Relaxed structures from a DFT study of SiIN(C(CH3)(NCH(CH3)2))(CH(CH3)2) adsorbed on Ni/Si-terminated NiSi(111)

They can include metastable forms and reference structures, such as a clean host or a free molecule. Learned potentials proposed many of the starting structures, and made any amorphous part.

A slab (C8H17IN2Ni56Si65), relaxed in rev-vdW-DF2 with the first 68 atoms held:
149
Lattice="12.7812 0 0 -2.3901 12.0786 0 0 0 27.5" pbc="T T F"
Si 12.391 1.375 6
Si 5.402 4.395 6
Si 11.195 7.415 6
Si 4.207 10.434 6
Ni 7.761 0.351 6.214
Ni 0.773 3.371 6.214
Ni 6.566 6.391 6.214
Ni -0.422 9.41 6.214
Si 2.795 2.331 6.349
Si 8.588 5.351 6.349
Si 1.6 8.37 6.349
Si 7.393 11.39 6.349
Si 8.068 2.721 6.425
Si 1.08 5.741 6.425
Si 6.873 8.76 6.425
Si -0.115 11.78 6.425
Ni 10.09 1.681 6.56
Ni 3.102 4.701 6.56
Ni 8.895 7.721 6.56
Ni 1.907 10.74 6.56
Si 5.46 0.657 6.774
Si 11.253 3.677 6.774
Si 4.265 6.697 6.774
Si 10.058 9.716 6.774
Ni 4.741 2.824 7.511
Ni 10.534 5.844 7.511
Ni 3.546 8.863 7.511
Ni 9.339 11.883 7.511
Ni 1.213 1.257 7.78
Ni 7.007 4.277 7.78
Ni 0.018 7.296 7.78
Ni 5.811 10.316 7.78
Si 7.483 0.404 8.517
Si 0.494 3.424 8.517
Si 6.288 6.443 8.517
Si -0.701 9.463 8.517
Ni 8.646 2.4 8.731
Ni 1.658 5.42 8.731
Ni 7.451 8.439 8.731
Ni 0.463 11.459 8.731
Si 10.668 1.36 8.866
Si 3.16 1.75 8.942
Si 3.68 4.379 8.866
Si 8.953 4.77 8.942
Si 9.473 7.399 8.866
Si 1.965 7.789 8.942
Si 2.485 10.419 8.866
Si 7.758 10.809 8.942
Ni 5.182 0.71 9.077
Ni 10.975 3.73 9.077
Ni 3.987 6.749 9.077
Ni 9.78 9.769 9.077
Si 6.345 2.706 9.291
Si -0.643 5.725 9.291
Si 5.15 8.745 9.291
Si -1.838 11.765 9.291
Ni -0.167 1.853 10.028
Ni 5.627 4.873 10.028
Ni -1.362 7.892 10.028
Ni 4.432 10.912 10.028
Ni 9.087 0.286 10.296
Ni 2.099 3.305 10.296
Ni 7.892 6.325 10.296
Ni 0.903 9.345 10.296
Si 8.368 2.453 11.033
Si 1.38 5.472 11.033
Si 7.173 8.492 11.033
Si 0.185 11.512 11.033
Ni 3.727 1.427 11.218
Ni 2.528 7.462 11.233
Ni 8.33 10.469 11.214
Ni 9.523 4.461 11.261
Si 5.748 0.376 11.402
Si 4.568 6.409 11.445
Si 10.335 9.404 11.435
Si 11.033 0.749 11.451
Si 11.53 3.373 11.453
Si 4.012 3.807 11.506
Ni -0.93 5.741 11.541
Si 9.845 6.807 11.473
Si 2.834 9.836 11.488
Ni 6.041 2.752 11.572
Ni 4.862 8.777 11.581
Ni -2.127 11.793 11.575
Si 7.196 4.755 11.746
Si 1.447 1.718 11.791
Si 0.226 7.792 11.784
Si 6.049 10.774 11.792
Ni 7.683 0.887 12.536
Ni -0.502 9.983 12.548
Ni 0.682 3.901 12.616
Ni 6.518 6.934 12.646
Ni 9.922 2.248 12.809
Ni 1.768 11.431 12.842
Ni 2.915 5.374 12.89
Ni 8.786 8.287 12.922
Si 9.022 4.209 13.549
Si 3.399 1.388 13.615
Si 2.251 7.494 13.614
Si 8.019 10.382 13.606
Ni 11.495 0.435 13.696
Ni 4.482 3.502 13.741
Si -0.003 5.717 13.718
Ni 10.477 6.306 13.72
Ni 3.329 9.576 13.726
Si 6.4 2.346 13.935
Ni 6.797 4.628 13.937
Si 5.228 8.408 13.944
Ni 1.045 1.619 13.989
Si 4.877 5.875 14.031
Ni -0.101 7.88 13.999
Si 10.682 8.913 14.04
Ni 5.654 10.669 13.99
Si -1.736 11.424 13.958
Si 3.729 11.925 14.025
Si 11.849 2.767 14.062
Si 9.287 0.475 14.226
Si 2.283 3.525 14.335
Si 8.256 6.444 14.287
Si 1.127 9.734 14.279
Si 10.919 4.674 15.262
H 7.315 8.259 15.634
N 8.363 6.577 16.15
H 10.433 1.847 16.295
H 7.998 2.358 16.483
N 9.624 4.6 16.581
C 7.653 7.831 16.596
H 9.502 8.985 16.605
I 0.208 5.309 16.912
H 5.796 6.749 16.943
C 8.921 5.707 16.995
H 8.052 9.874 17.121
C 8.571 8.905 17.186
C 10.603 2.346 17.261
H 11.635 2.718 17.304
H 5.746 8.478 17.341
C 6.371 7.573 17.392
C 8.16 2.825 17.468
C 9.567 3.428 17.531
H 7.368 3.575 17.608
H 10.492 1.575 18.039
H 8.045 2.048 18.238
H 8.836 8.741 18.24
H 9.766 3.801 18.546
C 8.808 5.927 18.483
H 6.544 7.346 18.452
H 8.495 6.941 18.715
H 8.083 5.239 18.943
H 9.789 5.754 18.948

A slab (C8H17IN2Ni56Si65), relaxed in rev-vdW-DF2 with the first 68 atoms held:
149
Lattice="12.7812 0 0 -2.3901 12.0786 0 0 0 27.5" pbc="T T F"
Si 12.391 1.375 6
Si 5.402 4.395 6
Si 11.195 7.415 6
Si 4.207 10.434 6
Ni 7.761 0.351 6.214
Ni 0.773 3.371 6.214
Ni 6.566 6.391 6.214
Ni -0.422 9.41 6.214
Si 2.795 2.331 6.349
Si 8.588 5.351 6.349
Si 1.6 8.37 6.349
Si 7.393 11.39 6.349
Si 8.068 2.721 6.425
Si 1.08 5.741 6.425
Si 6.873 8.76 6.425
Si -0.115 11.78 6.425
Ni 10.09 1.681 6.56
Ni 3.102 4.701 6.56
Ni 8.895 7.721 6.56
Ni 1.907 10.74 6.56
Si 5.46 0.657 6.774
Si 11.253 3.677 6.774
Si 4.265 6.697 6.774
Si 10.058 9.716 6.774
Ni 4.741 2.824 7.511
Ni 10.534 5.844 7.511
Ni 3.546 8.863 7.511
Ni 9.339 11.883 7.511
Ni 1.213 1.257 7.78
Ni 7.007 4.277 7.78
Ni 0.018 7.296 7.78
Ni 5.811 10.316 7.78
Si 7.483 0.404 8.517
Si 0.494 3.424 8.517
Si 6.288 6.443 8.517
Si -0.701 9.463 8.517
Ni 8.646 2.4 8.731
Ni 1.658 5.42 8.731
Ni 7.451 8.439 8.731
Ni 0.463 11.459 8.731
Si 10.668 1.36 8.866
Si 3.16 1.75 8.942
Si 3.68 4.379 8.866
Si 8.953 4.77 8.942
Si 9.473 7.399 8.866
Si 1.965 7.789 8.942
Si 2.485 10.419 8.866
Si 7.758 10.809 8.942
Ni 5.182 0.71 9.077
Ni 10.975 3.73 9.077
Ni 3.987 6.749 9.077
Ni 9.78 9.769 9.077
Si 6.345 2.706 9.291
Si -0.643 5.725 9.291
Si 5.15 8.745 9.291
Si -1.838 11.765 9.291
Ni -0.167 1.853 10.028
Ni 5.627 4.873 10.028
Ni -1.362 7.892 10.028
Ni 4.432 10.912 10.028
Ni 9.087 0.286 10.296
Ni 2.099 3.305 10.296
Ni 7.892 6.325 10.296
Ni 0.903 9.345 10.296
Si 8.368 2.453 11.033
Si 1.38 5.472 11.033
Si 7.173 8.492 11.033
Si 0.185 11.512 11.033
Ni 2.522 7.457 11.221
Ni 8.336 10.467 11.222
Ni 3.731 1.445 11.251
Si 5.729 0.357 11.405
Si 11.046 0.742 11.43
Si 11.494 3.39 11.422
Ni 9.493 4.463 11.355
Si 4.539 6.404 11.408
Si 10.345 9.402 11.413
Si 4.026 3.81 11.47
Si 9.872 6.783 11.483
Si 2.825 9.832 11.497
Ni 6.037 2.736 11.592
Ni -0.902 5.739 11.596
Ni 4.851 8.777 11.57
Ni -2.123 11.774 11.571
Si 1.456 1.695 11.741
Si 7.203 4.727 11.759
Si 0.234 7.784 11.767
Si 6.055 10.758 11.78
Ni 7.67 0.857 12.497
Ni 6.486 6.919 12.533
Ni -0.499 9.964 12.538
Ni 0.637 3.89 12.597
Ni 9.933 2.227 12.812
Ni 2.906 5.367 12.843
Ni 8.788 8.3 12.853
Ni 1.77 11.423 12.865
Si 3.342 1.371 13.641
Si 2.221 7.464 13.604
Si 8.021 10.326 13.638
Ni 11.492 0.382 13.68
Ni 4.422 3.471 13.716
Ni 3.321 9.542 13.731
Ni 10.51 6.465 13.786
Ni 1.024 1.526 13.897
Ni 6.728 4.6 13.947
Si 5.218 8.353 13.947
Si 6.336 2.3 13.957
Si 11.88 2.707 13.989
Si 8.788 3.725 13.983
Si -0.066 5.591 13.992
Si 4.847 5.878 14.004
Si 8.197 6.376 13.993
Ni -0.086 7.819 13.951
Ni 5.64 10.616 13.975
Si -1.757 11.355 13.962
Si 3.74 11.897 14.045
Si 9.28 0.392 14.135
Si 10.697 8.882 14.052
Si 2.203 3.578 14.238
Si 1.114 9.689 14.272
Si 10.265 4.881 15.347
N 11.744 3.777 15.781
N 1.512 3.988 15.81
C 0.257 4.712 15.774
H 9.866 1.84 15.918
H 4.309 4.322 16.424
H 3.337 1.981 16.59
H 12.351 1.957 16.631
H -0.707 6.456 16.655
H 1.057 6.468 16.704
C 0.174 5.822 16.824
C 10.222 2.112 16.92
C 11.616 2.736 16.904
H 3.325 5.742 16.864
C 2.283 3.828 17.075
C 3.544 4.695 17.122
H 1.729 1.721 17.31
C 2.624 2.359 17.341
H 9.483 2.788 17.376
I 9.153 5.814 17.448
H 10.253 1.185 17.512
H 1.635 4.178 17.885
H 0.136 5.473 17.862
H 3.975 4.671 18.135
H 3.098 2.255 18.329
C 11.904 3.211 18.33
H 0.171 3.454 18.515
H 11.273 4.064 18.61
H 11.649 2.378 19.002

A slab (C8H17IN2Ni56Si65), relaxed in rev-vdW-DF2 with the first 68 atoms held:
149
Lattice="12.7812 0 0 -2.3901 12.0786 0 0 0 27.5" pbc="T T F"
Si 12.391 1.375 6
Si 5.402 4.395 6
Si 11.195 7.415 6
Si 4.207 10.434 6
Ni 7.761 0.351 6.214
Ni 0.773 3.371 6.214
Ni 6.566 6.391 6.214
Ni -0.422 9.41 6.214
Si 2.795 2.331 6.349
Si 8.588 5.351 6.349
Si 1.6 8.37 6.349
Si 7.393 11.39 6.349
Si 8.068 2.721 6.425
Si 1.08 5.741 6.425
Si 6.873 8.76 6.425
Si -0.115 11.78 6.425
Ni 10.09 1.681 6.56
Ni 3.102 4.701 6.56
Ni 8.895 7.721 6.56
Ni 1.907 10.74 6.56
Si 5.46 0.657 6.774
Si 11.253 3.677 6.774
Si 4.265 6.697 6.774
Si 10.058 9.716 6.774
Ni 4.741 2.824 7.511
Ni 10.534 5.844 7.511
Ni 3.546 8.863 7.511
Ni 9.339 11.883 7.511
Ni 1.213 1.257 7.78
Ni 7.007 4.277 7.78
Ni 0.018 7.296 7.78
Ni 5.811 10.316 7.78
Si 7.483 0.404 8.517
Si 0.494 3.424 8.517
Si 6.288 6.443 8.517
Si -0.701 9.463 8.517
Ni 8.646 2.4 8.731
Ni 1.658 5.42 8.731
Ni 7.451 8.439 8.731
Ni 0.463 11.459 8.731
Si 10.668 1.36 8.866
Si 3.16 1.75 8.942
Si 3.68 4.379 8.866
Si 8.953 4.77 8.942
Si 9.473 7.399 8.866
Si 1.965 7.789 8.942
Si 2.485 10.419 8.866
Si 7.758 10.809 8.942
Ni 5.182 0.71 9.077
Ni 10.975 3.73 9.077
Ni 3.987 6.749 9.077
Ni 9.78 9.769 9.077
Si 6.345 2.706 9.291
Si -0.643 5.725 9.291
Si 5.15 8.745 9.291
Si -1.838 11.765 9.291
Ni -0.167 1.853 10.028
Ni 5.627 4.873 10.028
Ni -1.362 7.892 10.028
Ni 4.432 10.912 10.028
Ni 9.087 0.286 10.296
Ni 2.099 3.305 10.296
Ni 7.892 6.325 10.296
Ni 0.903 9.345 10.296
Si 8.368 2.453 11.033
Si 1.38 5.472 11.033
Si 7.173 8.492 11.033
Si 0.185 11.512 11.033
Ni 3.728 1.428 11.229
Ni 2.536 7.463 11.211
Ni 8.328 10.489 11.254
Si 5.737 0.352 11.41
Si 11.043 0.767 11.429
Si 11.529 3.392 11.394
Si 4.035 3.792 11.447
Ni 9.493 4.476 11.374
Si 4.558 6.414 11.394
Si 9.837 6.838 11.437
Si 10.356 9.438 11.406
Si 2.832 9.828 11.493
Ni 6.068 2.744 11.58
Ni -0.928 5.764 11.566
Ni 4.858 8.778 11.584
Ni -2.122 11.797 11.573
Si 1.439 1.725 11.788
Si 0.255 7.764 11.785
Si 6.039 10.768 11.784
Si 7.196 4.759 11.89
Ni 7.673 0.885 12.532
Ni -0.46 9.95 12.527
Ni 0.678 3.904 12.558
Ni 6.452 6.979 12.64
Ni 9.92 2.284 12.758
Ni 2.901 5.326 12.802
Ni 1.745 11.402 12.846
Ni 8.768 8.368 12.853
Si 3.368 1.367 13.607
Si 2.276 7.456 13.598
Si 7.981 10.396 13.647
Ni 11.511 0.423 13.654
Ni 4.461 3.477 13.666
Ni 10.399 6.533 13.669
Ni 3.331 9.565 13.729
Si 6.376 2.311 13.922
Si 9.874 4.353 13.903
Si -0.356 5.47 13.901
Si -1.707 11.404 13.94
Ni 1.039 1.601 13.982
Si 11.881 2.781 13.979
Si 4.711 5.962 13.966
Ni -0.081 7.716 13.993
Si 5.283 8.488 13.967
Si 10.753 8.91 13.962
Ni 5.631 10.739 13.984
Si 3.678 11.924 14.019
Ni 6.641 4.836 14.107
Si 9.322 0.517 14.163
Si 8.179 6.526 14.155
Si 2.264 3.539 14.277
Si 1.119 9.635 14.29
Si 8.121 3.384 15.141
H 8.821 8.597 15.71
H 4.733 2.877 16.122
N 8.193 6.691 16.057
N 7.144 4.588 16.249
C 8.739 7.975 16.615
H 4.441 5.308 16.652
H 6.126 1.958 16.771
C 7.877 5.662 16.803
H 10.764 7.144 16.785
I 9.199 1.592 16.876
C 5.428 2.784 16.967
H 6.727 8.722 16.989
H 10.64 8.887 17.039
C 10.141 7.927 17.24
C 6.126 4.096 17.28
C 5.091 5.191 17.534
C 7.697 8.654 17.504
H 5.543 6.171 17.747
H 8.034 9.68 17.717
H 4.836 2.511 17.856
H 6.699 3.914 18.203
C 8.321 5.546 18.235
H 10.125 7.799 18.332
H 8.644 4.51 18.421
H 4.457 4.911 18.388
H 9.158 6.21 18.442
H 7.562 8.139 18.466
H 7.514 5.779 18.945

A slab (C8H17IN2Ni56Si65), relaxed in rev-vdW-DF2 with the first 68 atoms held:
149
Lattice="12.7812 0 0 -2.3901 12.0786 0 0 0 27.5" pbc="T T F"
Si 12.391 1.375 6
Si 5.402 4.395 6
Si 11.195 7.415 6
Si 4.207 10.434 6
Ni 7.761 0.351 6.214
Ni 0.773 3.371 6.214
Ni 6.566 6.391 6.214
Ni -0.422 9.41 6.214
Si 2.795 2.331 6.349
Si 8.588 5.351 6.349
Si 1.6 8.37 6.349
Si 7.393 11.39 6.349
Si 8.068 2.721 6.425
Si 1.08 5.741 6.425
Si 6.873 8.76 6.425
Si -0.115 11.78 6.425
Ni 10.09 1.681 6.56
Ni 3.102 4.701 6.56
Ni 8.895 7.721 6.56
Ni 1.907 10.74 6.56
Si 5.46 0.657 6.774
Si 11.253 3.677 6.774
Si 4.265 6.697 6.774
Si 10.058 9.716 6.774
Ni 4.741 2.824 7.511
Ni 10.534 5.844 7.511
Ni 3.546 8.863 7.511
Ni 9.339 11.883 7.511
Ni 1.213 1.257 7.78
Ni 7.007 4.277 7.78
Ni 0.018 7.296 7.78
Ni 5.811 10.316 7.78
Si 7.483 0.404 8.517
Si 0.494 3.424 8.517
Si 6.288 6.443 8.517
Si -0.701 9.463 8.517
Ni 8.646 2.4 8.731
Ni 1.658 5.42 8.731
Ni 7.451 8.439 8.731
Ni 0.463 11.459 8.731
Si 10.668 1.36 8.866
Si 3.16 1.75 8.942
Si 3.68 4.379 8.866
Si 8.953 4.77 8.942
Si 9.473 7.399 8.866
Si 1.965 7.789 8.942
Si 2.485 10.419 8.866
Si 7.758 10.809 8.942
Ni 5.182 0.71 9.077
Ni 10.975 3.73 9.077
Ni 3.987 6.749 9.077
Ni 9.78 9.769 9.077
Si 6.345 2.706 9.291
Si -0.643 5.725 9.291
Si 5.15 8.745 9.291
Si -1.838 11.765 9.291
Ni -0.167 1.853 10.028
Ni 5.627 4.873 10.028
Ni -1.362 7.892 10.028
Ni 4.432 10.912 10.028
Ni 9.087 0.286 10.296
Ni 2.099 3.305 10.296
Ni 7.892 6.325 10.296
Ni 0.903 9.345 10.296
Si 8.368 2.453 11.033
Si 1.38 5.472 11.033
Si 7.173 8.492 11.033
Si 0.185 11.512 11.033
Ni 3.731 1.418 11.217
Ni 9.519 4.453 11.243
Ni 2.549 7.468 11.19
Ni 8.338 10.481 11.21
Si 5.745 0.363 11.417
Si 11.523 3.386 11.412
Si 4.549 6.4 11.409
Si 10.344 9.424 11.436
Si 11.035 0.752 11.482
Si 4.031 3.787 11.486
Si 9.826 6.819 11.455
Si 2.841 9.838 11.482
Ni 6.053 2.737 11.572
Ni -0.907 5.787 11.62
Ni 4.857 8.784 11.577
Ni -2.109 11.783 11.571
Si 0.266 7.785 11.743
Si 1.44 1.724 11.764
Si 7.221 4.746 11.795
Si 6.05 10.778 11.786
Ni 0.688 3.89 12.525
Ni 6.478 6.928 12.538
Ni 7.683 0.883 12.552
Ni -0.571 9.964 12.69
Ni 9.928 2.292 12.839
Ni 2.948 5.354 12.833
Ni 8.75 8.332 12.864
Ni 1.743 11.409 12.854
Si 3.394 1.389 13.613
Si 9.142 4.319 13.637
Si 2.242 7.421 13.562
Si 8.031 10.392 13.582
Ni 11.569 0.403 13.706
Ni 4.495 3.485 13.721
Ni 10.246 6.411 13.672
Ni 3.302 9.524 13.712
Ni 1.069 1.658 13.944
Si 6.415 2.336 13.944
Ni -0.167 7.403 13.894
Si 5.242 8.388 13.95
Si 11.873 2.765 14.012
Ni 6.809 4.618 13.986
Si -0.681 5.198 13.969
Si 4.883 5.87 14.027
Ni 5.645 10.664 13.968
Si 3.704 11.891 14.009
Si 10.689 8.713 14.092
Si 9.332 0.466 14.214
Si 2.28 3.581 14.242
Si 8.061 6.526 14.24
Si -1.542 11.492 14.204
Si 1.089 9.631 14.265
N -1.458 10.812 15.831
Si 0.272 8.204 15.933
C 10.728 9.471 15.995
H 8.742 10.286 15.966
H 2.949 0.592 16.377
H 8.778 8.606 16.546
H 0.517 1.482 16.628
C 9.315 9.568 16.569
H 10.485 6.112 16.832
N -1.16 8.618 16.832
H 0.967 11.083 17.085
C -1.166 11.546 17.092
H 12.021 0.389 17.204
C 0.305 11.957 17.177
C 0.297 0.663 17.33
I 2.132 7.209 17.263
H -0.703 5.923 17.61
H 9.317 9.952 17.602
C 11.067 6.34 17.738
H -1.344 10.812 17.894
C 11.101 7.85 17.997
H 2.898 0.37 18.141
H 10.061 8.166 18.137
H 0.443 1.047 18.352
H 10.598 5.823 18.59
H 0.108 7.893 19.264
C -0.942 8.208 19.291
H -0.971 9.293 19.472
H -1.427 7.706 20.142
